Relaxed structures from a DFT study of an adatom of Y on free-standing monolayer 2H-MoTe2

They can include metastable forms and reference structures, such as a clean host or a free molecule. Learned potentials proposed many of the starting structures, and made any amorphous part.

A slab (Mo36Te72Y, charge +1, net moment 4 μB), relaxed in r2SCAN+rVV10:
109
Lattice="21.2375 0 0 -10.6187 18.3922 0 0 0 20" pbc="T T F"
Te 1.768 5.195 7.199
Te -5.236 17.325 7.2
Te 7.076 2.03 7.284
Te 10.621 2.045 7.272
Te 14.154 2.048 7.291
Te 17.694 2.029 7.322
Te -1.769 5.104 7.305
Te 5.296 5.113 7.283
Te 8.84 5.103 7.281
Te 12.384 5.108 7.277
Te 15.928 5.096 7.305
Te -3.549 8.172 7.279
Te -0.009 8.179 7.296
Te 3.545 8.188 7.283
Te 7.082 8.176 7.271
Te 10.616 8.17 7.277
Te 14.15 8.17 7.279
Te -5.316 11.233 7.279
Te -1.77 11.24 7.273
Te 1.772 11.247 7.273
Te 5.308 11.241 7.275
Te 8.851 11.234 7.292
Te 12.378 11.246 7.306
Te -7.083 14.309 7.306
Te -3.54 14.295 7.297
Te 0.007 14.304 7.274
Te 3.547 14.309 7.289
Te 7.086 14.295 7.327
Te 10.605 14.309 7.323
Te 8.789 17.336 7.304
Te -1.755 17.368 7.285
Te 1.77 17.368 7.276
Te 5.303 17.381 7.326
Te 0.032 2.008 7.449
Te 3.515 2.029 7.364
Te -8.863 17.416 7.45
Mo 10.632 0.006 9.073
Mo 14.127 0.009 9.092
Mo 8.853 3.05 9.072
Mo 15.916 3.048 9.109
Mo 5.343 3.085 9.084
Mo 12.381 3.07 9.079
Mo 19.399 3.098 9.129
Mo 1.812 3.335 9.102
Mo -3.538 6.145 9.089
Mo 0.022 6.126 9.095
Mo 3.509 6.142 9.081
Mo 7.068 6.142 9.071
Mo 10.615 6.128 9.072
Mo 14.146 6.13 9.08
Mo -1.787 9.207 9.076
Mo 1.773 9.213 9.074
Mo 5.321 9.205 9.072
Mo 8.849 9.187 9.079
Mo 12.382 9.185 9.08
Mo 15.919 9.191 9.077
Mo -3.539 12.241 9.077
Mo 7.071 12.229 9.092
Mo -7.066 12.256 9.09
Mo 0.002 12.263 9.072
Mo 3.54 12.261 9.078
Mo 10.598 12.259 9.109
Mo -5.303 15.348 9.096
Mo -1.754 15.321 9.075
Mo 1.77 15.327 9.078
Mo 5.303 15.323 9.105
Mo 8.841 15.319 9.146
Mo 12.382 15.251 9.13
Mo -6.825 18.293 9.103
Mo -3.545 18.361 9.082
Mo 7.069 18.389 9.146
Mo 10.401 18.267 9.212
Te 3.541 2.044 10.826
Te 0.041 2.13 10.833
Te -8.754 17.362 10.835
Te 7.091 2.034 10.871
Te 10.615 2.044 10.874
Te 14.126 2.05 10.892
Te 17.666 2.06 10.932
Te 5.307 5.124 10.871
Te 8.84 5.104 10.859
Te 12.376 5.111 10.874
Te 15.915 5.121 10.877
Te -1.78 5.155 10.901
Te -3.549 8.188 10.879
Te -0.007 8.199 10.864
Te 3.548 8.197 10.864
Te 7.078 8.17 10.874
Te 10.614 8.162 10.875
Te 14.152 8.17 10.875
Te -5.302 11.224 10.88
Te -1.765 11.242 10.874
Te 1.766 11.246 10.873
Te 5.293 11.225 10.883
Te 8.838 11.209 10.892
Te 12.392 11.222 10.877
Te 7.04 14.244 10.897
Te -7.045 14.273 10.902
Te -3.522 14.286 10.866
Te 0.004 14.299 10.874
Te 3.522 14.295 10.883
Te 10.616 14.269 10.932
Te -1.746 17.367 10.866
Te 1.749 17.364 10.883
Te 5.237 17.368 10.898
Te 1.784 5.23 10.985
Te -5.198 17.323 10.986
Te 8.666 17.265 11.034
Y 0.079 0.047 12.801

A slab (Mo36Te72Y, charge +2, net moment 1 μB), relaxed in HSE06:
109
Lattice="21.0747 0 0 -10.5374 18.2512 0 0 0 20" pbc="T T F"
Te 3.521 2.029 7.224
Te 7.024 2.032 7.209
Te 10.538 2.032 7.195
Te 14.051 2.033 7.213
Te 17.558 2.029 7.238
Te -1.765 5.059 7.222
Te 1.764 5.059 7.221
Te 5.274 5.064 7.207
Te 8.784 5.07 7.191
Te 12.293 5.07 7.194
Te 15.802 5.065 7.212
Te -3.517 8.108 7.197
Te -0.001 8.097 7.205
Te 3.517 8.109 7.191
Te 7.03 8.108 7.192
Te 10.538 8.108 7.191
Te 14.046 8.108 7.195
Te -5.273 11.152 7.196
Te -1.759 11.151 7.193
Te 1.759 11.152 7.192
Te 5.273 11.151 7.191
Te 8.788 11.151 7.208
Te 12.289 11.151 7.209
Te -7.037 14.195 7.223
Te -3.524 14.202 7.206
Te 0 14.199 7.193
Te 3.525 14.203 7.206
Te 7.038 14.193 7.221
Te 10.54 14.185 7.223
Te -5.275 17.247 7.223
Te -1.758 17.242 7.196
Te 1.757 17.243 7.197
Te 5.274 17.25 7.223
Te 0 2.021 7.293
Te -8.795 17.245 7.292
Te 8.788 17.24 7.293
Mo 3.535 0.03 9.039
Mo 7.034 0.004 8.999
Mo 10.537 0.004 8.986
Mo 14.041 0.003 9.002
Mo 17.532 0.019 9.047
Mo 1.8 3.049 9.038
Mo 5.272 3.042 9.012
Mo 8.786 3.047 8.988
Mo 12.289 3.046 8.99
Mo 15.8 3.045 9.018
Mo 19.286 3.059 9.046
Mo -0.002 6.067 9.006
Mo 3.522 6.092 8.995
Mo 7.033 6.083 8.986
Mo 10.537 6.083 8.984
Mo 14.043 6.085 8.99
Mo 17.555 6.09 9.001
Mo -1.761 9.122 8.985
Mo 1.762 9.122 8.982
Mo 5.272 9.123 8.981
Mo 8.785 9.118 8.986
Mo 12.29 9.118 8.988
Mo 15.802 9.124 8.986
Mo -3.517 12.164 8.985
Mo 0 12.167 8.979
Mo 3.519 12.163 8.983
Mo 7.022 12.154 8.996
Mo 10.539 12.163 9.013
Mo 14.051 12.156 8.998
Mo -5.279 15.216 9.008
Mo -1.756 15.214 8.986
Mo 1.756 15.214 8.985
Mo 5.282 15.219 9.007
Mo 8.798 15.167 9.038
Mo 12.277 15.173 9.039
Mo 21.071 0.002 9.1
Te 3.551 2.046 10.832
Te 7.048 2.033 10.787
Te 10.536 2.03 10.778
Te 14.024 2.033 10.791
Te 17.525 2.049 10.832
Te 0.007 2.122 10.801
Te -1.776 5.115 10.809
Te 1.781 5.111 10.799
Te 5.286 5.087 10.785
Te 8.787 5.073 10.777
Te 12.286 5.074 10.779
Te 15.789 5.089 10.791
Te -3.518 8.126 10.781
Te 0.002 8.12 10.774
Te 3.52 8.125 10.778
Te 7.027 8.11 10.774
Te 10.537 8.103 10.778
Te 14.047 8.111 10.778
Te -5.261 11.143 10.781
Te 5.261 11.14 10.778
Te 8.775 11.129 10.785
Te 12.3 11.13 10.787
Te -1.753 11.154 10.771
Te 1.755 11.153 10.768
Te -7.003 14.159 10.801
Te -3.504 14.19 10.777
Te 0 14.192 10.771
Te 3.505 14.189 10.775
Te 7.002 14.153 10.799
Te 10.54 14.152 10.833
Te -8.715 17.197 10.812
Te -5.227 17.236 10.803
Te -1.744 17.235 10.78
Te 1.74 17.235 10.781
Te 5.22 17.231 10.81
Te 8.705 17.183 10.804
Y -10.526 18.245 12.809

A slab (Mo36Te72Y, charge +1, net moment 2 μB), relaxed in HSE06:
109
Lattice="21.0747 0 0 -10.5374 18.2512 0 0 0 20" pbc="T T F"
Te 3.517 2.03 7.219
Te 7.022 2.032 7.215
Te 10.537 2.032 7.204
Te 14.052 2.032 7.214
Te 17.556 2.029 7.217
Te -1.761 5.075 7.216
Te 1.76 5.074 7.216
Te 5.271 5.066 7.216
Te 8.782 5.072 7.205
Te 12.292 5.072 7.205
Te 15.803 5.067 7.215
Te -3.516 8.113 7.206
Te 0 8.108 7.212
Te 3.516 8.113 7.207
Te 7.028 8.111 7.209
Te 10.537 8.111 7.207
Te 14.046 8.111 7.208
Te -5.271 11.152 7.207
Te -1.758 11.153 7.205
Te 1.758 11.153 7.205
Te 5.271 11.152 7.207
Te 8.786 11.154 7.219
Te 12.289 11.154 7.219
Te -7.026 14.191 7.22
Te -3.518 14.198 7.213
Te 0 14.196 7.203
Te 3.518 14.198 7.213
Te 7.027 14.192 7.221
Te 10.538 14.188 7.218
Te -5.264 17.24 7.216
Te -1.755 17.239 7.204
Te 1.755 17.239 7.204
Te 5.266 17.24 7.217
Te -0.001 2.027 7.263
Te -8.782 17.238 7.267
Te 8.785 17.238 7.267
Mo 3.54 0.018 9.023
Mo 7.034 0.002 9
Mo 10.537 0.003 8.992
Mo 14.042 0.001 9
Mo 17.537 0.018 9.023
Mo 5.266 3.041 9.012
Mo 8.784 3.046 8.996
Mo 12.291 3.046 8.995
Mo 15.808 3.041 9.011
Mo 1.785 3.056 9.021
Mo 19.287 3.056 9.019
Mo -3.519 6.092 9
Mo 0 6.082 9.006
Mo 3.518 6.091 9.002
Mo 7.029 6.083 8.998
Mo 10.537 6.084 8.996
Mo 14.045 6.083 8.997
Mo -1.759 9.126 8.995
Mo 1.759 9.126 8.995
Mo 5.271 9.126 8.996
Mo 8.784 9.121 9
Mo 12.29 9.121 9
Mo 15.804 9.126 8.996
Mo -7.021 12.16 9.004
Mo -3.514 12.165 8.996
Mo 0 12.168 8.992
Mo 3.514 12.165 8.996
Mo 7.022 12.16 9.004
Mo 10.537 12.171 9.016
Mo -5.271 15.214 9.008
Mo -1.754 15.212 8.993
Mo 1.754 15.212 8.993
Mo 5.272 15.213 9.008
Mo 8.791 15.178 9.025
Mo 12.286 15.177 9.023
Mo 0.001 0.003 9.059
Te 3.522 2.035 10.815
Te 7.037 2.031 10.789
Te 10.538 2.029 10.782
Te 14.038 2.031 10.788
Te 17.551 2.035 10.815
Te -0.003 2.097 10.8
Te -1.772 5.1 10.797
Te 1.77 5.1 10.798
Te 5.276 5.078 10.79
Te 8.785 5.071 10.786
Te 12.29 5.071 10.786
Te 15.798 5.079 10.789
Te -3.516 8.121 10.786
Te 0 8.12 10.784
Te 3.516 8.121 10.787
Te 7.026 8.11 10.786
Te 10.537 8.106 10.789
Te 14.048 8.11 10.785
Te -5.263 11.146 10.788
Te 5.262 11.147 10.788
Te 8.777 11.142 10.793
Te 12.298 11.142 10.792
Te -1.754 11.155 10.782
Te 1.754 11.155 10.782
Te -7.007 14.17 10.799
Te -3.505 14.192 10.783
Te 0 14.194 10.781
Te 3.505 14.193 10.784
Te 7.008 14.171 10.799
Te 10.538 14.181 10.822
Te -8.727 17.208 10.8
Te -5.233 17.236 10.8
Te -1.746 17.237 10.784
Te 1.746 17.237 10.784
Te 5.235 17.237 10.799
Te 8.731 17.209 10.803
Y 0.006 0.016 12.797

A slab (Mo36Te72Y, charge +1), relaxed in HSE06:
109
Lattice="21.0747 0 0 -10.5374 18.2512 0 0 0 20" pbc="T T F"
Te 3.524 2.024 7.205
Te 7.027 2.029 7.208
Te 10.54 2.031 7.204
Te 14.053 2.033 7.218
Te 17.56 2.029 7.231
Te -1.765 5.069 7.215
Te 1.759 5.072 7.204
Te 5.272 5.063 7.204
Te 8.785 5.069 7.195
Te 12.295 5.069 7.202
Te 15.804 5.065 7.217
Te -3.515 8.11 7.204
Te -0.003 8.105 7.205
Te 3.514 8.113 7.189
Te 7.028 8.11 7.191
Te 10.54 8.109 7.193
Te 14.049 8.109 7.202
Te -5.268 11.153 7.201
Te -1.758 11.155 7.201
Te 1.755 11.155 7.195
Te 5.268 11.153 7.189
Te 8.787 11.155 7.202
Te 12.294 11.153 7.205
Te -7.024 14.196 7.22
Te -3.516 14.199 7.21
Te -0.001 14.199 7.202
Te 3.517 14.203 7.206
Te 7.025 14.195 7.205
Te 10.545 14.188 7.2
Te -5.267 17.24 7.222
Te -1.755 17.239 7.205
Te 1.757 17.242 7.206
Te 5.266 17.248 7.217
Te -0.003 2.022 7.268
Te -8.784 17.242 7.263
Te 8.786 17.245 7.268
Mo 3.531 0.027 9.023
Mo 7.036 0.005 9
Mo 10.537 0.003 8.994
Mo 14.043 0.002 9.004
Mo 17.531 0.014 9.035
Mo 5.27 3.037 9.002
Mo 8.784 3.047 8.991
Mo 12.291 3.046 8.997
Mo 15.806 3.043 9.017
Mo 1.798 3.057 9.004
Mo 19.29 3.065 9.032
Mo -3.517 6.09 9.002
Mo -0.005 6.077 8.999
Mo 3.517 6.094 8.986
Mo 7.031 6.085 8.983
Mo 10.537 6.085 8.986
Mo 14.046 6.085 8.995
Mo -5.27 9.126 8.991
Mo -1.759 9.127 8.99
Mo 1.761 9.126 8.983
Mo 5.271 9.126 8.978
Mo 8.784 9.121 8.982
Mo 12.29 9.122 8.988
Mo -3.513 12.167 8.993
Mo 0.001 12.168 8.986
Mo 3.516 12.165 8.983
Mo 7.019 12.16 8.985
Mo 10.542 12.171 8.999
Mo 14.053 12.157 8.996
Mo -5.265 15.21 9.009
Mo -1.754 15.211 8.994
Mo 1.754 15.212 8.992
Mo 5.272 15.219 9.001
Mo 8.793 15.168 9.003
Mo 12.278 15.181 9.017
Mo -10.532 18.248 9.064
Te 3.53 2.043 10.813
Te 7.038 2.035 10.786
Te 10.535 2.032 10.782
Te 14.034 2.032 10.793
Te 17.548 2.038 10.823
Te 0.007 2.102 10.792
Te -1.768 5.109 10.804
Te 1.775 5.099 10.785
Te 5.277 5.081 10.773
Te 8.783 5.076 10.776
Te 12.287 5.075 10.782
Te 15.796 5.083 10.792
Te -3.516 8.124 10.783
Te 0.004 8.12 10.774
Te 3.519 8.121 10.772
Te 7.026 8.113 10.769
Te 10.534 8.11 10.775
Te 14.046 8.114 10.779
Te -5.264 11.147 10.783
Te 5.265 11.145 10.772
Te 8.776 11.142 10.771
Te 12.295 11.141 10.781
Te -1.752 11.155 10.777
Te 1.758 11.153 10.771
Te -7.012 14.169 10.791
Te -3.503 14.19 10.787
Te 0.002 14.192 10.779
Te 3.508 14.189 10.775
Te 7.012 14.166 10.783
Te 10.535 14.173 10.812
Te -8.732 17.21 10.816
Te -5.237 17.24 10.795
Te -1.747 17.237 10.785
Te 1.745 17.235 10.785
Te 5.23 17.229 10.805
Te 8.724 17.196 10.795
Y -0.01 0.015 12.811

A slab (Mo36Te72Y, net moment 3 μB), relaxed in HSE06:
109
Lattice="21.0747 0 0 -10.5374 18.2512 0 0 0 20" pbc="T T F"
Te -0.001 2.014 7.226
Te 3.516 2.03 7.163
Te 7.021 2.029 7.169
Te 10.537 2.028 7.162
Te 14.053 2.029 7.172
Te 17.556 2.029 7.163
Te -1.758 5.068 7.177
Te 1.756 5.071 7.172
Te 5.267 5.066 7.169
Te 8.78 5.069 7.16
Te 12.292 5.069 7.16
Te 15.806 5.065 7.171
Te -3.512 8.112 7.162
Te -0.001 8.108 7.169
Te 3.511 8.113 7.163
Te 7.024 8.111 7.162
Te 10.536 8.111 7.16
Te 14.048 8.111 7.163
Te -5.268 11.153 7.162
Te -1.756 11.153 7.165
Te 1.756 11.154 7.164
Te 5.267 11.154 7.163
Te 8.783 11.156 7.172
Te 12.289 11.156 7.17
Te -7.026 14.194 7.176
Te -3.515 14.196 7.169
Te 0.001 14.195 7.164
Te 3.517 14.198 7.172
Te 7.027 14.195 7.175
Te 10.535 14.19 7.162
Te -8.792 17.243 7.226
Te -5.267 17.236 7.172
Te -1.755 17.236 7.163
Te 1.756 17.236 7.163
Te 5.269 17.239 7.176
Te 8.795 17.245 7.23
Mo 8.782 3.044 8.95
Mo 7.028 6.084 8.95
Mo 10.537 6.083 8.948
Mo -5.269 9.125 8.95
Mo 5.269 9.126 8.95
Mo 0.003 0.001 9.037
Mo 3.541 0.03 8.968
Mo 7.033 -0.001 8.954
Mo 10.538 -0.001 8.95
Mo 17.535 0.034 8.973
Mo 5.263 3.039 8.961
Mo 12.29 3.045 8.951
Mo 15.812 3.039 8.963
Mo 19.273 3.044 8.971
Mo 1.797 3.052 8.968
Mo -3.519 6.092 8.955
Mo 0.001 6.086 8.964
Mo 3.516 6.091 8.954
Mo 14.044 6.083 8.95
Mo -1.758 9.127 8.953
Mo 1.756 9.128 8.952
Mo 8.782 9.121 8.95
Mo 12.289 9.122 8.95
Mo -7.021 12.158 8.954
Mo -3.512 12.165 8.952
Mo 0.001 12.168 8.952
Mo 3.512 12.165 8.953
Mo 7.019 12.161 8.956
Mo 10.537 12.174 8.963
Mo -5.265 15.208 8.963
Mo -1.754 15.208 8.953
Mo 1.754 15.21 8.953
Mo 5.271 15.211 8.965
Mo 8.796 15.169 8.973
Mo 12.273 15.167 8.97
Mo 3.503 18.249 8.956
Te 7.031 2.03 10.74
Te 10.536 2.029 10.737
Te 14.041 2.03 10.74
Te -1.77 5.09 10.748
Te 1.769 5.091 10.75
Te 5.273 5.074 10.739
Te 8.782 5.071 10.737
Te 12.289 5.071 10.738
Te 15.799 5.076 10.741
Te -3.516 8.118 10.741
Te 0 8.119 10.743
Te 3.515 8.118 10.74
Te 7.025 8.11 10.737
Te 10.536 8.108 10.738
Te 14.048 8.111 10.736
Te -5.265 11.147 10.741
Te 5.264 11.147 10.742
Te 8.779 11.145 10.74
Te 12.295 11.145 10.741
Te -1.755 11.154 10.74
Te 1.755 11.154 10.741
Te -7.014 14.173 10.747
Te -3.506 14.191 10.743
Te 0 14.194 10.741
Te 3.507 14.192 10.742
Te -5.243 17.238 10.749
Te -1.75 17.236 10.74
Te 1.748 17.236 10.742
Te 3.522 2.034 10.776
Te 17.549 2.035 10.783
Te 0 2.09 10.782
Te 7.014 14.173 10.752
Te 10.537 14.181 10.782
Te -8.726 17.205 10.783
Te 5.244 17.239 10.751
Te 8.73 17.208 10.778
Y 0.012 0.003 12.84

A slab (Mo36Te72Y, net moment 3 μB), relaxed in HSE06:
109
Lattice="21.0747 0 0 -10.5374 18.2512 0 0 0 20" pbc="T T F"
Te 7.014 2.045 7.193
Te 10.533 2.03 7.18
Te 14.054 2.03 7.185
Te 17.563 2.026 7.189
Te 3.52 2.093 7.155
Te -1.756 5.055 7.197
Te 1.758 5.073 7.202
Te 5.272 5.089 7.187
Te 8.78 5.076 7.175
Te 12.291 5.07 7.173
Te 15.805 5.064 7.184
Te -3.512 8.107 7.173
Te 0 8.104 7.184
Te 3.509 8.118 7.178
Te 7.018 8.115 7.175
Te 10.53 8.109 7.173
Te 14.045 8.114 7.179
Te -1.754 11.149 7.18
Te 8.765 11.141 7.187
Te -5.268 11.153 7.177
Te 1.757 11.153 7.177
Te 5.262 11.153 7.177
Te 12.274 11.155 7.192
Te -7.027 14.195 7.22
Te -3.493 14.185 7.16
Te 0.006 14.196 7.18
Te 3.519 14.199 7.185
Te 7.022 14.193 7.203
Te 10.484 14.156 7.153
Te -5.268 17.241 7.219
Te -1.756 17.237 7.18
Te 1.76 17.239 7.175
Te 5.281 17.244 7.199
Te 0.014 1.997 7.258
Te -8.742 17.214 7.308
Te 8.814 17.24 7.26
Mo 7.051 0.017 8.973
Mo 14.044 0.002 8.971
Mo 17.553 0.033 8.999
Mo 3.585 0.173 9.003
Mo 12.292 3.047 8.964
Mo 15.811 3.039 8.98
Mo 19.284 3.033 8.997
Mo 1.798 3.059 9.005
Mo 5.255 3.077 8.986
Mo 8.781 3.057 8.966
Mo -0.002 6.084 8.982
Mo 3.519 6.105 8.976
Mo 7.031 6.098 8.968
Mo 10.536 6.085 8.962
Mo 14.045 6.081 8.963
Mo 17.557 6.087 8.969
Mo -5.262 9.121 8.962
Mo -1.758 9.118 8.965
Mo 1.756 9.128 8.968
Mo 5.263 9.129 8.967
Mo 8.772 9.112 8.968
Mo 12.279 9.118 8.965
Mo 14.049 12.135 8.972
Mo -3.505 12.17 8.966
Mo 0.006 12.165 8.964
Mo 3.511 12.166 8.968
Mo 7.008 12.151 8.976
Mo 10.501 12.162 8.985
Mo 12.176 15.059 9.002
Mo -5.199 15.171 8.984
Mo -1.754 15.2 8.967
Mo 1.761 15.214 8.967
Mo 5.268 15.212 8.983
Mo 8.787 15.163 9.005
Mo 0.007 18.248 8.964
Mo 0.001 -0.001 9.074
Te 10.535 2.03 10.748
Te 14.047 8.112 10.745
Te -1.752 11.149 10.749
Te -7.003 14.159 10.749
Te -8.654 17.163 10.712
Te 7.033 2.045 10.756
Te 14.038 2.032 10.756
Te 17.542 2.04 10.802
Te 0.005 2.093 10.799
Te 3.541 2.107 10.849
Te -1.773 5.088 10.764
Te 1.767 5.108 10.772
Te 5.282 5.104 10.765
Te 8.785 5.078 10.755
Te 12.29 5.072 10.751
Te 15.796 5.078 10.755
Te -3.516 8.115 10.755
Te -0.003 8.12 10.759
Te 3.511 8.128 10.762
Te 7.019 8.115 10.759
Te 10.533 8.104 10.755
Te -5.262 11.143 10.753
Te 5.254 11.146 10.762
Te 8.759 11.124 10.764
Te 12.283 11.138 10.755
Te 1.753 11.155 10.756
Te -3.477 14.175 10.784
Te 0.006 14.194 10.751
Te 3.504 14.193 10.759
Te 6.997 14.166 10.773
Te -5.225 17.237 10.752
Te -1.744 17.236 10.753
Te 1.751 17.238 10.757
Te 5.244 17.242 10.767
Te 8.728 17.199 10.797
Te 10.483 14.13 10.85
Y -10.451 18.206 12.847

A slab (Mo36Te72Y, net moment 1 μB), relaxed in HSE06:
109
Lattice="21.0747 0 0 -10.5374 18.2512 0 0 0 20" pbc="T T F"
Te 7.011 2.045 7.212
Te 10.531 2.031 7.198
Te 14.053 2.032 7.204
Te 17.566 2.026 7.22
Te 3.519 2.098 7.161
Te -1.758 5.056 7.219
Te 1.756 5.067 7.231
Te 5.27 5.089 7.21
Te 8.778 5.078 7.191
Te 12.29 5.072 7.192
Te 15.804 5.066 7.204
Te -3.511 8.107 7.195
Te 0.002 8.101 7.207
Te 3.51 8.117 7.198
Te 7.017 8.116 7.197
Te 10.529 8.111 7.191
Te 14.045 8.116 7.198
Te -1.75 11.146 7.201
Te 8.765 11.143 7.21
Te -5.265 11.153 7.196
Te 1.76 11.151 7.2
Te 5.263 11.153 7.198
Te 12.272 11.158 7.213
Te -7.026 14.198 7.246
Te -3.483 14.178 7.171
Te 0.01 14.194 7.201
Te 3.523 14.199 7.207
Te 7.027 14.197 7.231
Te 10.48 14.155 7.161
Te -5.271 17.238 7.246
Te -1.754 17.235 7.196
Te 1.762 17.239 7.195
Te 5.28 17.246 7.219
Te 0.012 1.994 7.288
Te -8.744 17.216 7.335
Te 8.817 17.243 7.288
Mo 7.058 0.017 8.99
Mo 14.044 0.005 8.992
Mo 17.544 0.029 9.027
Mo 3.581 0.197 9.021
Mo 1.807 3.047 9.028
Mo 12.291 3.048 8.982
Mo 15.806 3.042 9.001
Mo 19.285 3.043 9.028
Mo 5.248 3.073 9.007
Mo 8.779 3.06 8.984
Mo -0.011 6.082 9.007
Mo 3.518 6.108 8.999
Mo 7.032 6.097 8.988
Mo 10.534 6.086 8.981
Mo 14.043 6.084 8.982
Mo 17.555 6.087 8.992
Mo -5.262 9.123 8.981
Mo -1.755 9.117 8.987
Mo 1.758 9.125 8.991
Mo 5.261 9.13 8.99
Mo 8.773 9.113 8.988
Mo 12.277 9.119 8.984
Mo 14.052 12.131 8.991
Mo -3.501 12.169 8.986
Mo 0.008 12.163 8.985
Mo 3.514 12.166 8.991
Mo 7.007 12.15 8.999
Mo 10.501 12.171 9.007
Mo 12.156 15.053 9.021
Mo -5.176 15.157 9.003
Mo -1.751 15.198 8.986
Mo 1.765 15.213 8.987
Mo 5.265 15.22 9.007
Mo 8.803 15.163 9.028
Mo 0.006 18.247 8.981
Mo 0.001 0 9.106
Te -8.639 17.156 10.724
Te 7.032 2.044 10.773
Te 10.533 2.03 10.764
Te 14.033 2.035 10.777
Te 17.535 2.044 10.823
Te -0.009 2.093 10.833
Te -1.778 5.097 10.795
Te 1.766 5.103 10.791
Te 5.282 5.103 10.785
Te 8.785 5.078 10.775
Te 12.288 5.073 10.769
Te 15.792 5.081 10.777
Te -3.517 8.117 10.776
Te -0.001 8.119 10.782
Te 3.512 8.128 10.786
Te 7.019 8.115 10.779
Te 10.532 8.105 10.776
Te 14.046 8.115 10.764
Te -5.259 11.144 10.773
Te -1.75 11.147 10.77
Te 5.255 11.146 10.786
Te 8.759 11.125 10.785
Te 12.284 11.14 10.773
Te 1.756 11.154 10.777
Te -7.002 14.158 10.762
Te -3.466 14.169 10.812
Te 0.009 14.193 10.77
Te 3.505 14.193 10.782
Te 7.001 14.171 10.791
Te -5.224 17.237 10.763
Te -1.743 17.234 10.773
Te 1.75 17.239 10.776
Te 5.235 17.243 10.795
Te 8.72 17.213 10.833
Te 3.543 2.11 10.887
Te 10.482 14.128 10.887
Y -10.423 18.186 12.839

A slab (Mo36Te72Y, charge -1, net moment 4 μB), relaxed in r2SCAN+rVV10:
109
Lattice="21.2375 0 0 -10.6187 18.3922 0 0 0 20" pbc="T T F"
Te 10.627 2.044 7.205
Te 14.168 2.042 7.209
Te 17.708 2.029 7.225
Te 3.574 2.101 7.178
Te 7.088 2.053 7.219
Te -1.762 5.077 7.229
Te 1.781 5.122 7.209
Te 5.317 5.131 7.22
Te 8.856 5.117 7.201
Te 12.396 5.112 7.206
Te 15.938 5.097 7.225
Te -3.541 8.165 7.211
Te -0.004 8.154 7.225
Te 3.536 8.181 7.202
Te 7.077 8.181 7.204
Te 10.62 8.179 7.207
Te 14.158 8.18 7.212
Te -5.318 11.246 7.212
Te -1.775 11.229 7.21
Te 1.761 11.23 7.204
Te 5.292 11.231 7.202
Te 8.835 11.23 7.213
Te 12.369 11.257 7.229
Te -3.53 14.296 7.203
Te 0 14.293 7.204
Te 3.529 14.292 7.203
Te 7.054 14.282 7.229
Te 10.558 14.28 7.19
Te 8.804 17.328 7.225
Te -5.277 17.369 7.208
Te -1.761 17.362 7.206
Te 1.767 17.36 7.198
Te 5.295 17.359 7.223
Te 0.045 1.983 7.341
Te -7.093 14.336 7.256
Te -8.826 17.394 7.37
Mo 7.111 -0.001 9.005
Mo 17.672 -0.001 9.024
Mo 3.717 0.161 9.03
Mo 15.935 3.046 9.018
Mo 1.892 3.137 9.036
Mo 5.321 3.093 9.014
Mo 8.866 3.079 8.997
Mo 12.398 3.068 8.998
Mo 19.433 3.059 9.044
Mo -3.53 6.129 9.013
Mo 0.008 6.107 9.021
Mo 7.096 6.149 9
Mo 10.624 6.134 8.998
Mo 14.161 6.133 9.003
Mo 3.534 6.162 9.01
Mo -5.306 9.195 9.004
Mo -1.777 9.189 9.006
Mo 1.773 9.195 9.004
Mo 5.3 9.196 9
Mo 8.844 9.189 9.003
Mo 12.382 9.197 9.005
Mo 7.053 12.227 9.008
Mo -3.536 12.259 9.005
Mo -0.002 12.251 9
Mo 3.525 12.252 9.001
Mo 10.574 12.268 9.023
Mo 14.158 12.253 9.012
Mo 12.263 15.199 9.039
Mo -5.246 15.332 9.019
Mo -1.76 15.31 9.001
Mo 1.767 15.316 8.998
Mo 5.279 15.304 9.013
Mo 8.822 15.282 9.036
Mo 0.01 18.385 8.995
Mo 3.516 18.39 9
Mo 10.454 18.289 9.103
Te -8.735 17.357 10.71
Te 10.626 2.042 10.786
Te 14.148 2.038 10.8
Te 17.684 2.027 10.84
Te 0.051 2.073 10.773
Te 7.105 2.055 10.791
Te -1.775 5.113 10.82
Te 5.328 5.141 10.794
Te 8.859 5.116 10.794
Te 12.391 5.11 10.792
Te 15.927 5.106 10.797
Te 1.794 5.154 10.836
Te -3.544 8.175 10.803
Te -0.002 8.17 10.794
Te 3.54 8.19 10.806
Te 7.076 8.178 10.797
Te 10.618 8.172 10.796
Te 14.157 8.178 10.795
Te -5.31 11.239 10.8
Te -1.771 11.232 10.796
Te 1.76 11.233 10.798
Te 5.285 11.224 10.802
Te 8.824 11.215 10.808
Te 12.376 11.242 10.797
Te -7.07 14.305 10.788
Te -3.513 14.29 10.814
Te 0.002 14.293 10.794
Te 3.515 14.288 10.804
Te 7.028 14.254 10.807
Te -5.238 17.369 10.829
Te -1.749 17.363 10.792
Te 1.759 17.36 10.795
Te 5.258 17.358 10.798
Te 3.604 2.115 10.882
Te 10.553 14.266 10.885
Te 8.699 17.276 10.926
Y 10.658 18.302 12.822
